Relaxed structures from a DFT study of these cases:
- a 2-atom Ni cluster on hydroxylated α-Al2O3(0001), with 15.3 bridging OH per nm²
- a single Ni adatom on hydroxylated α-Al2O3(0001), with 15.3 bridging OH per nm²
- a 3-atom Ni cluster on hydroxylated α-Al2O3(0001), with 15.3 bridging OH per nm²
- a 4-atom Ni cluster on hydroxylated α-Al2O3(0001), with 15.3 bridging OH per nm²
- a 5-atom Ni cluster on hydroxylated α-Al2O3(0001), with 15.3 bridging OH per nm²
- a 6-atom Ni cluster on hydroxylated α-Al2O3(0001), with 15.3 bridging OH per nm²

They can include metastable forms and reference structures, such as a clean host or a free molecule. Learned potentials proposed many of the starting structures, and made any amorphous part.

A slab (Al49H21Ni4O84, net moment 6 μB), relaxed in r2SCAN+rVV10 with the first 35 atoms held:
158
Lattice="12.5758 0 0 -6.2879 10.891 0 0 0 26" pbc="T T F"
Al 0.001 0 2
Al 8.085 1.556 2
Al 3.594 3.112 2
Al -0.897 4.668 2
Al 7.187 6.224 2
Al 2.696 7.78 2
Al -1.796 9.336 2
O 11.002 0.59 2.137
O 1.299 1.069 2.137
O 3.871 1.453 2.137
O 6.511 2.146 2.137
O 9.383 2.625 2.137
O -0.621 3.009 2.137
O 2.019 3.702 2.137
O 4.892 4.181 2.137
O 7.464 4.565 2.137
O -2.472 5.258 2.137
O 0.401 5.737 2.137
O 2.972 6.121 2.137
O 5.612 6.814 2.137
O -4.091 7.293 2.137
O -1.519 7.677 2.137
O 1.121 8.369 2.137
O 3.994 8.848 2.137
O 6.565 9.233 2.137
O -3.37 9.925 2.137
O -0.498 10.404 2.137
O 2.074 10.788 2.137
Al 5.39 1.038 3.002
Al 0.899 2.594 3.002
Al 8.984 4.149 3.002
Al 4.492 5.705 3.002
Al 0.001 7.261 3.002
Al -4.49 8.817 3.002
Al 3.594 10.373 3.002
Al 2.696 0.52 3.282
Al 10.778 2.075 3.283
Al 6.29 3.629 3.283
Al 1.797 5.187 3.282
Al -2.693 6.743 3.278
Al 5.39 8.298 3.279
Al 0.899 9.855 3.283
O 4.278 0.07 4.277
O 6.79 0.558 4.281
O 9.597 0.931 4.284
O -0.219 1.624 4.284
O 2.296 2.115 4.282
O 5.108 2.488 4.282
O 7.872 3.172 4.281
O 10.384 3.669 4.284
O 0.614 4.045 4.284
O 3.379 4.732 4.282
O 5.891 5.228 4.275
O 8.704 5.597 4.275
O -1.111 6.289 4.278
O 1.401 6.78 4.279
O 4.212 7.156 4.281
O 6.966 7.848 4.271
O -3.092 8.341 4.27
O -0.281 8.713 4.275
O 2.483 9.398 4.28
O 4.992 9.894 4.281
O -4.783 10.27 4.279
Al 7.191 6.224 5.133
Al -1.794 9.338 5.149
Al 12.569 0.004 5.151
Al 8.084 1.553 5.163
Al 3.596 3.11 5.154
Al -0.898 4.672 5.156
Al 2.698 7.775 5.153
Al 5.39 1.036 5.62
Al 0.897 2.598 5.613
Al 8.987 4.141 5.615
Al 4.498 5.699 5.614
Al 0.005 7.265 5.608
Al -4.494 8.827 5.599
Al 3.589 10.37 5.612
O 7.455 4.761 6.447
O 8.285 7.187 6.426
O -1.515 7.901 6.447
O -3.184 9.831 6.435
O 8.361 0.102 6.47
O 11.181 0.471 6.478
O 1.103 0.959 6.468
O 3.86 1.682 6.47
O 6.7 2.021 6.481
O 9.196 2.515 6.482
O -0.619 3.23 6.477
O 2.2 3.595 6.474
O 4.716 4.07 6.465
O -2.266 5.154 6.467
O 0.215 5.64 6.479
O 2.981 6.346 6.461
O 5.808 6.698 6.473
O 1.313 8.252 6.462
O 3.814 8.74 6.475
O 6.555 9.438 6.475
O -0.683 10.294 6.468
Al -2.698 6.778 7.343
Al 2.689 0.52 7.382
Al 10.779 2.093 7.404
Al 6.292 3.607 7.416
Al 1.813 5.205 7.408
Al 5.387 8.278 7.379
Al 0.898 9.827 7.403
Al 8.076 1.523 7.741
Al 3.58 3.144 7.72
Al -0.861 4.683 7.731
Al 7.205 6.185 7.684
Al 2.686 7.774 7.728
Al -1.822 9.374 7.726
Al 6.261 10.889 7.719
O 8.77 5.816 8.509
O -3 8.251 8.49
H 7.638 8.346 8.516
O -4.769 10.462 8.545
O 4.045 0.01 8.613
O 6.941 0.396 8.601
O 9.624 1.238 8.626
O -0.443 1.515 8.628
O 2.38 2.059 8.613
O 5.086 2.645 8.579
O -2.065 3.634 8.599
O 0.652 4.34 8.637
O 3.193 4.665 8.608
H 9.132 4.922 8.584
O 6.077 5.108 8.605
O 1.54 6.686 8.584
O 4.249 7.323 8.57
O 6.864 7.752 8.639
O -0.292 8.86 8.562
O 2.279 9.284 8.635
H 3.083 9.816 8.621
O 5.127 9.774 8.633
H 4.792 0.631 8.66
H 0.403 1.975 8.68
O 7.589 2.997 8.657
H 3.946 5.276 8.656
O -1.291 6.236 8.668
H -0.544 6.871 8.653
H 1.064 3.532 8.951
H 10.03 0.535 9.132
H 8.294 3.471 9.1
H 7.239 0.171 9.484
H 2.717 1.752 9.46
H 5.272 2.899 9.484
H -1.848 3.342 9.49
H 6.39 4.965 9.511
H 1.742 6.35 9.46
H 4.367 7.52 9.501
H -2.93 8.034 9.453
H -0.164 9.04 9.495
H 5.488 9.528 9.493
H -4.526 10.381 9.469
Ni -2.075 6.279 10.55
Ni 7.181 7.361 10.62
Ni 8.486 5.67 11.436
Ni -3.388 7.829 11.586

A slab (Al49H21Ni4O84, net moment 4 μB), relaxed in r2SCAN+rVV10 with the first 35 atoms held:
158
Lattice="12.5758 0 0 -6.2879 10.891 0 0 0 26" pbc="T T F"
Al 0.001 0 2
Al 8.085 1.556 2
Al 3.594 3.112 2
Al -0.897 4.668 2
Al 7.187 6.224 2
Al 2.696 7.78 2
Al -1.796 9.336 2
O 11.002 0.59 2.137
O 1.299 1.069 2.137
O 3.871 1.453 2.137
O 6.511 2.146 2.137
O 9.383 2.625 2.137
O -0.621 3.009 2.137
O 2.019 3.702 2.137
O 4.892 4.181 2.137
O 7.464 4.565 2.137
O -2.472 5.258 2.137
O 0.401 5.737 2.137
O 2.972 6.121 2.137
O 5.612 6.814 2.137
O -4.091 7.293 2.137
O -1.519 7.677 2.137
O 1.121 8.369 2.137
O 3.994 8.848 2.137
O 6.565 9.233 2.137
O -3.37 9.925 2.137
O -0.498 10.404 2.137
O 2.074 10.788 2.137
Al 5.39 1.038 3.002
Al 0.899 2.594 3.002
Al 8.984 4.149 3.002
Al 4.492 5.705 3.002
Al 0.001 7.261 3.002
Al -4.49 8.817 3.002
Al 3.594 10.373 3.002
Al 2.694 0.519 3.283
Al 10.783 2.075 3.28
Al 6.287 3.633 3.279
Al 1.797 5.187 3.281
Al -2.693 6.743 3.283
Al 5.391 8.299 3.282
Al 0.898 9.851 3.28
O 4.275 0.065 4.282
O 6.786 0.56 4.277
O 9.597 0.933 4.274
O -0.215 1.621 4.28
O 2.298 2.113 4.277
O 5.106 2.487 4.282
O 7.87 3.179 4.277
O 10.384 3.672 4.277
O 0.617 4.044 4.278
O 3.377 4.734 4.279
O 5.892 5.227 4.279
O 8.699 5.6 4.28
O -1.113 6.288 4.282
O 1.398 6.783 4.279
O 4.207 7.157 4.279
O 6.971 7.845 4.281
O -3.093 8.338 4.284
O -0.285 8.713 4.28
O 2.478 9.401 4.281
O 4.991 9.894 4.279
O -4.773 10.267 4.282
Al 8.086 1.556 5.127
Al 3.588 3.112 5.152
Al -0.89 4.664 5.155
Al 7.186 6.226 5.155
Al 2.695 7.777 5.156
Al -1.797 9.334 5.157
Al -6.285 10.889 5.155
Al 5.379 1.04 5.607
Al 0.901 2.591 5.616
Al 8.99 4.156 5.602
Al 4.485 5.711 5.611
Al -0.003 7.256 5.613
Al -4.495 8.818 5.621
Al 3.595 10.37 5.61
O 8.355 0.122 6.453
O 11.184 0.48 6.464
O 1.113 0.96 6.468
O 3.865 1.667 6.471
O 6.709 2.05 6.462
O 9.21 2.522 6.457
O -0.617 3.233 6.464
O 2.21 3.586 6.464
O 4.702 4.071 6.455
O 7.468 4.784 6.465
O -2.283 5.144 6.466
O 0.22 5.629 6.468
O 2.97 6.346 6.465
O 5.796 6.7 6.468
O 8.298 7.182 6.471
O -1.518 7.899 6.469
O 1.3 8.257 6.468
O 3.801 8.743 6.468
O 6.556 9.453 6.463
O -3.185 9.812 6.485
O -0.691 10.305 6.47
Al 2.681 0.512 7.413
Al 10.804 2.076 7.402
Al 6.275 3.65 7.354
Al 1.81 5.181 7.397
Al -2.69 6.729 7.394
Al 5.385 8.296 7.399
Al 0.888 9.844 7.373
Al 12.541 0.017 7.727
Al 8.125 1.573 7.67
Al 3.587 3.115 7.727
Al -0.906 4.685 7.729
Al 7.163 6.246 7.735
Al 2.666 7.811 7.734
Al -1.823 9.333 7.735
H 6.083 1.007 8.471
O 5.166 2.619 8.538
H 8.477 3.795 8.533
O 6.913 0.496 8.576
O 9.613 1.095 8.555
O -0.42 1.544 8.623
O 2.453 2.001 8.61
O 7.743 3.145 8.612
O -2.052 3.559 8.593
O 0.633 4.209 8.569
O 3.186 4.639 8.619
O 6.021 5.098 8.575
O 8.703 5.742 8.566
O -1.319 6.199 8.63
O 1.547 6.669 8.608
O 4.203 7.332 8.576
O 6.752 7.759 8.634
O -2.953 8.191 8.602
O -0.276 8.906 8.578
O 2.244 9.357 8.612
O 5.116 9.782 8.596
O -4.8 10.425 8.57
H 0.333 2.158 8.651
H 3.935 5.257 8.652
H -0.568 6.814 8.67
H 7.498 8.382 8.667
H 3.001 9.966 8.656
O -2.297 10.803 8.659
H 4.525 0.477 9.22
H 9.683 1.277 9.5
H 2.714 1.826 9.518
H 5.33 2.777 9.494
H -1.766 3.292 9.471
H 0.799 4.431 9.485
H 6.226 4.84 9.48
H 8.876 5.96 9.482
H 1.906 6.407 9.459
H 4.378 7.563 9.488
H -2.596 7.934 9.456
H -0.092 9.182 9.479
H 5.451 9.54 9.462
H -4.609 10.635 9.483
Ni 7.297 0.545 10.508
Ni 7.632 2.756 10.537
Ni 5.826 1.893 11.644
Ni 7.924 1.56 12.406

A slab (Al49H21Ni4O84, net moment 4 μB), relaxed in PBEsol with the first 35 atoms held:
158
Lattice="12.5758 0 0 -6.2879 10.891 0 0 0 26" pbc="T T F"
Al 0.001 0 2
Al 8.085 1.556 2
Al 3.594 3.112 2
Al -0.897 4.668 2
Al 7.187 6.224 2
Al 2.696 7.78 2
Al -1.796 9.336 2
O 11.002 0.59 2.137
O 1.299 1.069 2.137
O 3.871 1.453 2.137
O 6.511 2.146 2.137
O 9.383 2.625 2.137
O -0.621 3.009 2.137
O 2.019 3.702 2.137
O 4.892 4.181 2.137
O 7.464 4.565 2.137
O -2.472 5.258 2.137
O 0.401 5.737 2.137
O 2.972 6.121 2.137
O 5.612 6.814 2.137
O -4.091 7.293 2.137
O -1.519 7.677 2.137
O 1.121 8.369 2.137
O 3.994 8.848 2.137
O 6.565 9.233 2.137
O -3.37 9.925 2.137
O -0.498 10.404 2.137
O 2.074 10.788 2.137
Al 5.39 1.038 3.002
Al 0.899 2.594 3.002
Al 8.984 4.149 3.002
Al 4.492 5.705 3.002
Al 0.001 7.261 3.002
Al -4.49 8.817 3.002
Al 3.594 10.373 3.002
Al 2.696 0.518 3.294
Al 10.779 2.077 3.293
Al 6.29 3.629 3.292
Al 1.796 5.188 3.293
Al -2.691 6.743 3.293
Al 5.389 8.298 3.29
Al 0.898 9.854 3.295
O 4.274 0.07 4.295
O 6.788 0.557 4.294
O 9.598 0.932 4.29
O -0.217 1.623 4.289
O 2.297 2.11 4.29
O 5.11 2.486 4.291
O 7.867 3.178 4.289
O 10.382 3.669 4.289
O 0.616 4.043 4.285
O 3.378 4.736 4.288
O 5.89 5.225 4.282
O 8.704 5.6 4.286
O -1.115 6.293 4.29
O 1.398 6.783 4.283
O 4.213 7.158 4.288
O 6.973 7.847 4.29
O -3.095 8.336 4.291
O -0.281 8.716 4.289
O 2.478 9.403 4.289
O 4.99 9.89 4.289
O -4.777 10.265 4.292
Al 7.191 6.217 5.147
Al 12.571 0.002 5.157
Al 8.084 1.558 5.174
Al 3.596 3.112 5.158
Al -0.896 4.67 5.176
Al 2.691 7.778 5.164
Al -1.792 9.337 5.173
Al 5.393 1.038 5.635
Al 0.897 2.597 5.62
Al 8.99 4.144 5.623
Al 4.494 5.703 5.619
Al -0.002 7.264 5.627
Al -4.489 8.811 5.622
Al 3.584 10.379 5.619
O 8.361 0.109 6.489
O 11.179 0.48 6.489
O 1.109 0.956 6.483
O 3.865 1.679 6.498
O 6.698 2.026 6.508
O 9.194 2.515 6.483
O -0.612 3.231 6.483
O 2.207 3.59 6.479
O 4.719 4.068 6.471
O 7.457 4.774 6.471
O -2.281 5.144 6.487
O 0.226 5.629 6.47
O 2.975 6.349 6.467
O 5.813 6.71 6.469
O 8.303 7.172 6.497
O -1.521 7.913 6.48
O 1.305 8.258 6.486
O 3.796 8.745 6.486
O 6.549 9.444 6.489
O -3.19 9.818 6.481
O -0.689 10.303 6.501
Al 2.688 0.516 7.403
Al 10.786 2.114 7.429
Al 6.286 3.615 7.435
Al 1.813 5.202 7.414
Al -2.647 6.743 7.417
Al 5.359 8.29 7.369
Al 0.898 9.847 7.427
Al 12.541 0.008 7.731
Al 3.582 3.142 7.729
Al 7.187 6.2 7.709
Al 8.107 1.545 7.764
Al -0.845 4.69 7.778
Al 2.662 7.767 7.762
Al -1.832 9.361 7.772
H 7.609 8.423 8.527
O 2.362 2.061 8.641
O 5.085 2.659 8.649
O 7.709 3.119 8.595
O -2.043 3.612 8.604
O 3.212 4.675 8.619
H 8.965 4.731 8.552
O 6.026 5.128 8.602
H 3.994 5.275 8.617
O 8.749 5.705 8.633
O -1.292 6.229 8.624
O 1.523 6.669 8.611
O 4.247 7.33 8.563
O 6.816 7.816 8.631
O -3.012 8.217 8.586
O -0.287 8.88 8.604
O 5.055 9.816 8.638
O -4.781 10.427 8.573
O 4.032 0.012 8.665
O 6.971 0.429 8.668
H 4.794 0.636 8.716
O 9.646 1.232 8.675
O -0.421 1.518 8.655
H 0.447 1.971 8.686
O 0.687 4.32 8.659
H -0.539 6.863 8.684
O 2.268 9.285 8.679
H 3.132 9.747 8.679
H 10.085 0.393 8.91
H 1.117 3.479 8.898
H 7.401 0.107 9.479
H 2.736 1.753 9.485
H 5.137 3.094 9.516
H -1.847 3.271 9.491
H 1.753 6.277 9.469
H 4.481 7.321 9.508
H -2.924 7.968 9.532
H -0.135 9.097 9.534
H 5.386 9.531 9.511
H -4.571 10.487 9.516
H 7.538 3.156 9.55
H 6.27 5.114 9.573
Ni 8.563 6.028 10.526
Ni 6.878 7.474 10.539
Ni 6.747 5.615 11.818
Ni 8.162 7.267 12.35

A slab (Al49H21Ni4O84, net moment 4 μB), relaxed in rev-vdW-DF2 with the first 35 atoms held:
158
Lattice="12.5758 0 0 -6.2879 10.891 0 0 0 26" pbc="T T F"
Al 0.001 0 2
Al 8.085 1.556 2
Al 3.594 3.112 2
Al -0.897 4.668 2
Al 7.187 6.224 2
Al 2.696 7.78 2
Al -1.796 9.336 2
O 11.002 0.59 2.137
O 1.299 1.069 2.137
O 3.871 1.453 2.137
O 6.511 2.146 2.137
O 9.383 2.625 2.137
O -0.621 3.009 2.137
O 2.019 3.702 2.137
O 4.892 4.181 2.137
O 7.464 4.565 2.137
O -2.472 5.258 2.137
O 0.401 5.737 2.137
O 2.972 6.121 2.137
O 5.612 6.814 2.137
O -4.091 7.293 2.137
O -1.519 7.677 2.137
O 1.121 8.369 2.137
O 3.994 8.848 2.137
O 6.565 9.233 2.137
O -3.37 9.925 2.137
O -0.498 10.404 2.137
O 2.074 10.788 2.137
Al 5.39 1.038 3.002
Al 0.899 2.594 3.002
Al 8.984 4.149 3.002
Al 4.492 5.705 3.002
Al 0.001 7.261 3.002
Al -4.49 8.817 3.002
Al 3.594 10.373 3.002
Al 2.696 0.518 3.302
Al 10.779 2.077 3.301
Al 6.289 3.629 3.3
Al 1.796 5.188 3.301
Al -2.691 6.743 3.301
Al 5.389 8.298 3.299
Al 0.898 9.854 3.302
O 4.273 0.068 4.304
O 6.789 0.557 4.303
O 9.598 0.933 4.301
O -0.219 1.622 4.299
O 2.298 2.11 4.299
O 5.108 2.487 4.3
O 7.867 3.176 4.299
O 10.384 3.668 4.299
O 0.616 4.044 4.297
O 3.376 4.734 4.298
O 5.891 5.225 4.292
O 8.704 5.602 4.295
O -1.116 6.291 4.3
O 1.4 6.782 4.293
O 4.211 7.16 4.297
O 6.971 7.847 4.301
O -3.093 8.336 4.301
O -0.282 8.716 4.298
O 2.478 9.402 4.299
O 4.992 9.891 4.3
O -4.778 10.267 4.302
Al 12.572 0.004 5.172
Al 8.084 1.558 5.188
Al 3.595 3.112 5.174
Al -0.896 4.669 5.192
Al 7.192 6.217 5.162
Al 2.692 7.779 5.178
Al -1.792 9.336 5.185
Al 5.392 1.038 5.65
Al 0.897 2.598 5.637
Al 8.989 4.144 5.639
Al 4.493 5.703 5.636
Al -0.001 7.263 5.643
Al -4.489 8.812 5.638
Al 3.584 10.379 5.637
O 8.36 0.108 6.513
O 11.178 0.48 6.513
O 1.111 0.958 6.503
O 3.865 1.676 6.518
O 6.697 2.03 6.524
O 9.195 2.516 6.506
O -0.613 3.228 6.505
O 2.204 3.59 6.504
O 4.716 4.066 6.489
O 7.457 4.774 6.488
O -2.283 5.145 6.507
O 0.227 5.629 6.494
O 2.975 6.347 6.489
O 5.809 6.714 6.489
O 8.303 7.176 6.517
O -1.521 7.91 6.498
O 1.304 8.259 6.505
O 3.8 8.747 6.507
O 6.553 9.441 6.516
O -3.192 9.819 6.501
O -0.686 10.303 6.518
Al 2.689 0.514 7.429
Al 1.813 5.201 7.443
Al -2.652 6.742 7.44
Al 5.362 8.288 7.404
Al 10.784 2.111 7.456
Al 6.282 3.618 7.454
Al 0.896 9.847 7.451
Al 7.184 6.205 7.735
Al 12.545 0.005 7.757
Al 8.101 1.55 7.791
Al 3.581 3.14 7.759
Al -0.851 4.689 7.806
Al 2.663 7.77 7.783
Al -1.83 9.36 7.794
O 7.707 3.124 8.623
O -2.041 3.609 8.636
H 8.933 4.738 8.579
O 6.019 5.13 8.613
O 1.522 6.677 8.64
O 4.24 7.325 8.6
O -3.002 8.218 8.617
H 7.598 8.411 8.591
O -0.286 8.881 8.633
O -4.779 10.424 8.612
O 4.039 0.007 8.692
O 6.959 0.438 8.691
O 9.637 1.237 8.709
O -0.42 1.514 8.688
H 0.432 1.986 8.726
O 2.375 2.054 8.68
O 5.088 2.66 8.677
O 0.678 4.326 8.691
O 3.208 4.672 8.652
H 3.984 5.275 8.67
O 8.741 5.711 8.66
O -1.296 6.228 8.656
H -0.543 6.855 8.725
O 6.815 7.799 8.68
O 2.267 9.286 8.707
H 3.115 9.767 8.717
O 5.07 9.809 8.674
H 4.8 0.629 8.752
H 10.063 0.417 9.004
H 1.099 3.508 8.998
H 7.34 0.146 9.535
H 2.753 1.761 9.527
H -1.86 3.288 9.533
H 1.74 6.312 9.511
H 5.152 3.053 9.565
H 7.545 3.156 9.581
H 6.228 5.087 9.586
H 4.427 7.38 9.552
H -2.871 7.983 9.558
H -0.131 9.073 9.568
H 5.405 9.544 9.551
H -4.594 10.553 9.554
Ni 8.607 6.005 10.602
Ni 6.891 7.448 10.637
Ni 6.728 5.475 11.817
Ni 8.119 7.141 12.498

A slab (Al49H21Ni4O84, net moment 4 μB), relaxed in PBEsol with the first 35 atoms held:
158
Lattice="12.5758 0 0 -6.2879 10.891 0 0 0 26" pbc="T T F"
Al 0.001 0 2
Al 8.085 1.556 2
Al 3.594 3.112 2
Al -0.897 4.668 2
Al 7.187 6.224 2
Al 2.696 7.78 2
Al -1.796 9.336 2
O 11.002 0.59 2.137
O 1.299 1.069 2.137
O 3.871 1.453 2.137
O 6.511 2.146 2.137
O 9.383 2.625 2.137
O -0.621 3.009 2.137
O 2.019 3.702 2.137
O 4.892 4.181 2.137
O 7.464 4.565 2.137
O -2.472 5.258 2.137
O 0.401 5.737 2.137
O 2.972 6.121 2.137
O 5.612 6.814 2.137
O -4.091 7.293 2.137
O -1.519 7.677 2.137
O 1.121 8.369 2.137
O 3.994 8.848 2.137
O 6.565 9.233 2.137
O -3.37 9.925 2.137
O -0.498 10.404 2.137
O 2.074 10.788 2.137
Al 5.39 1.038 3.002
Al 0.899 2.594 3.002
Al 8.984 4.149 3.002
Al 4.492 5.705 3.002
Al 0.001 7.261 3.002
Al -4.49 8.817 3.002
Al 3.594 10.373 3.002
Al 2.694 0.518 3.294
Al 10.783 2.075 3.291
Al 6.287 3.633 3.291
Al 1.797 5.188 3.293
Al -2.693 6.744 3.294
Al 5.39 8.299 3.294
Al 0.898 9.852 3.292
O 4.274 0.068 4.292
O 6.784 0.559 4.288
O 9.599 0.933 4.285
O -0.217 1.623 4.29
O 2.297 2.111 4.287
O 5.107 2.488 4.292
O 7.869 3.182 4.286
O 10.384 3.671 4.286
O 0.62 4.044 4.287
O 3.376 4.736 4.289
O 5.89 5.224 4.289
O 8.702 5.601 4.289
O -1.114 6.292 4.291
O 1.398 6.783 4.287
O 4.21 7.157 4.288
O 6.969 7.846 4.29
O -3.094 8.336 4.291
O -0.283 8.716 4.291
O 2.476 9.404 4.291
O 4.989 9.894 4.288
O -4.772 10.266 4.29
Al 8.087 1.557 5.141
Al 3.586 3.111 5.166
Al -0.889 4.666 5.168
Al 7.187 6.226 5.167
Al 2.696 7.778 5.169
Al -1.798 9.334 5.17
Al -6.287 10.889 5.168
Al 5.381 1.042 5.619
Al 0.898 2.591 5.628
Al 8.993 4.157 5.613
Al 4.484 5.711 5.623
Al -0.002 7.259 5.626
Al -4.498 8.816 5.631
Al 3.593 10.371 5.624
O 8.35 0.126 6.475
O 11.181 0.483 6.487
O 1.109 0.959 6.483
O 3.865 1.665 6.493
O 6.712 2.054 6.481
O 9.216 2.522 6.473
O -0.616 3.237 6.482
O 2.211 3.585 6.484
O 4.702 4.066 6.474
O 7.467 4.787 6.478
O -2.281 5.147 6.483
O 0.223 5.63 6.485
O 2.97 6.349 6.482
O 5.796 6.699 6.487
O 8.297 7.181 6.489
O -1.518 7.904 6.487
O 1.298 8.261 6.487
O 3.801 8.744 6.484
O 6.553 9.453 6.479
O -3.187 9.81 6.496
O -0.694 10.312 6.495
Al 2.673 0.507 7.425
Al 10.808 2.08 7.433
Al 6.277 3.654 7.37
Al 1.814 5.182 7.417
Al -2.689 6.733 7.411
Al 5.383 8.296 7.42
Al 0.885 9.85 7.403
Al 8.137 1.579 7.697
Al 12.535 0.018 7.756
Al 3.587 3.112 7.756
Al -0.903 4.69 7.755
Al 7.157 6.247 7.762
Al 2.662 7.819 7.76
Al -1.829 9.341 7.762
H 6.093 1.114 8.487
H 8.496 3.861 8.538
O 6.896 0.526 8.623
O 9.618 1.085 8.593
O 2.438 1.997 8.636
O 5.177 2.582 8.573
O 7.767 3.178 8.624
O -2.055 3.564 8.622
O 0.639 4.197 8.596
O 6.005 5.092 8.602
O 8.706 5.723 8.587
O 1.543 6.666 8.642
O 4.202 7.32 8.604
O -2.96 8.189 8.636
O -0.279 8.91 8.615
O 2.241 9.369 8.638
O 5.109 9.776 8.632
O -4.8 10.401 8.589
O -0.408 1.554 8.653
H 0.359 2.175 8.666
O 3.195 4.645 8.65
H 3.962 5.267 8.669
O -1.313 6.213 8.659
H -0.547 6.834 8.689
O 6.755 7.766 8.665
H 7.512 8.402 8.681
H 3 10 8.685
O -2.324 10.805 8.71
H 4.575 0.569 9.088
H 9.624 1.305 9.548
H 2.738 1.787 9.536
H 5.379 2.744 9.546
H -1.744 3.268 9.494
H 0.804 4.458 9.512
H 6.233 4.791 9.505
H 8.883 5.966 9.508
H 1.957 6.375 9.471
H 4.378 7.593 9.516
H -2.546 7.899 9.465
H -0.088 9.238 9.509
H 5.5 9.504 9.478
H -4.581 10.63 9.502
Ni 7.205 0.677 10.542
Ni 7.599 2.857 10.521
Ni 5.864 2.088 11.741
Ni 7.974 1.672 12.381

A slab (Al49H21Ni4O84, net moment 4 μB), relaxed in rev-vdW-DF2 with the first 35 atoms held:
158
Lattice="12.5758 0 0 -6.2879 10.891 0 0 0 26" pbc="T T F"
Al 0.001 0 2
Al 8.085 1.556 2
Al 3.594 3.112 2
Al -0.897 4.668 2
Al 7.187 6.224 2
Al 2.696 7.78 2
Al -1.796 9.336 2
O 11.002 0.59 2.137
O 1.299 1.069 2.137
O 3.871 1.453 2.137
O 6.511 2.146 2.137
O 9.383 2.625 2.137
O -0.621 3.009 2.137
O 2.019 3.702 2.137
O 4.892 4.181 2.137
O 7.464 4.565 2.137
O -2.472 5.258 2.137
O 0.401 5.737 2.137
O 2.972 6.121 2.137
O 5.612 6.814 2.137
O -4.091 7.293 2.137
O -1.519 7.677 2.137
O 1.121 8.369 2.137
O 3.994 8.848 2.137
O 6.565 9.233 2.137
O -3.37 9.925 2.137
O -0.498 10.404 2.137
O 2.074 10.788 2.137
Al 5.39 1.038 3.002
Al 0.899 2.594 3.002
Al 8.984 4.149 3.002
Al 4.492 5.705 3.002
Al 0.001 7.261 3.002
Al -4.49 8.817 3.002
Al 3.594 10.373 3.002
Al 2.694 0.518 3.302
Al 10.783 2.075 3.299
Al 6.287 3.633 3.299
Al 1.797 5.187 3.301
Al -2.694 6.743 3.302
Al 5.391 8.299 3.302
Al 0.898 9.852 3.3
O 4.273 0.066 4.302
O 6.786 0.558 4.296
O 9.6 0.935 4.294
O -0.217 1.621 4.299
O 2.298 2.111 4.296
O 5.107 2.489 4.301
O 7.868 3.179 4.296
O 10.384 3.669 4.296
O 0.618 4.045 4.296
O 3.375 4.734 4.298
O 5.892 5.224 4.298
O 8.701 5.601 4.3
O -1.115 6.289 4.301
O 1.399 6.781 4.297
O 4.209 7.158 4.298
O 6.969 7.846 4.3
O -3.092 8.336 4.303
O -0.283 8.715 4.3
O 2.476 9.402 4.301
O 4.992 9.893 4.297
O -4.771 10.268 4.301
Al 8.086 1.555 5.156
Al 3.587 3.111 5.18
Al -0.891 4.664 5.182
Al 7.186 6.226 5.182
Al 2.695 7.777 5.183
Al -1.797 9.334 5.184
Al -6.285 10.889 5.183
Al 5.379 1.04 5.636
Al 0.899 2.59 5.644
Al 8.99 4.155 5.631
Al 4.484 5.71 5.639
Al -0.003 7.256 5.642
Al -4.495 8.817 5.65
Al 3.595 10.37 5.639
O 8.353 0.121 6.492
O 11.182 0.483 6.502
O 1.113 0.96 6.508
O 3.863 1.665 6.51
O 6.708 2.053 6.501
O 9.211 2.522 6.497
O -0.619 3.231 6.502
O 2.208 3.586 6.504
O 4.703 4.069 6.492
O 7.466 4.782 6.503
O -2.284 5.145 6.505
O 0.223 5.628 6.506
O 2.969 6.346 6.504
O 5.796 6.7 6.507
O 8.3 7.181 6.509
O -1.52 7.897 6.507
O 1.299 8.259 6.505
O 3.804 8.742 6.505
O 6.555 9.451 6.502
O -3.185 9.814 6.524
O -0.689 10.306 6.511
Al 6.275 3.651 7.404
Al 1.811 5.18 7.444
Al -2.69 6.729 7.441
Al 5.386 8.294 7.446
Al 0.889 9.845 7.424
Al 2.679 0.511 7.46
Al 10.803 2.076 7.452
Al 8.124 1.574 7.724
Al 12.537 0.017 7.781
Al 3.586 3.114 7.779
Al -0.906 4.686 7.782
Al 7.162 6.246 7.788
Al 2.665 7.812 7.786
Al -1.824 9.333 7.788
H 6.062 1.026 8.518
O 6.899 0.502 8.641
O 9.614 1.082 8.612
O 5.167 2.601 8.593
H 8.495 3.812 8.602
O 0.636 4.194 8.627
O 6.01 5.1 8.635
O 8.706 5.727 8.623
O 4.205 7.316 8.633
O -0.275 8.895 8.639
O -4.801 10.41 8.627
O -0.414 1.55 8.684
O 2.44 2.002 8.668
H 0.348 2.171 8.71
O 7.752 3.151 8.679
O 10.514 3.563 8.652
O 3.19 4.643 8.681
H 3.95 5.268 8.713
O -1.312 6.207 8.69
O 1.536 6.669 8.668
H -0.55 6.827 8.73
O 6.759 7.765 8.695
O -2.963 8.19 8.663
H 7.513 8.396 8.726
O 2.249 9.36 8.669
O 5.105 9.78 8.657
H 3.012 9.981 8.718
O -2.301 10.804 8.725
H 4.529 0.484 9.291
H -1.767 3.288 9.535
H 6.231 4.833 9.546
H 8.878 5.956 9.547
H 1.909 6.402 9.524
H -2.591 7.926 9.52
H -0.086 9.187 9.545
H 5.453 9.533 9.528
H -4.609 10.633 9.549
H 9.666 1.275 9.568
H 2.71 1.822 9.583
H 5.331 2.758 9.564
H 0.8 4.431 9.55
H 4.378 7.561 9.553
Ni 7.225 0.57 10.596
Ni 7.583 2.787 10.611
Ni 5.785 1.946 11.761
Ni 7.915 1.578 12.49
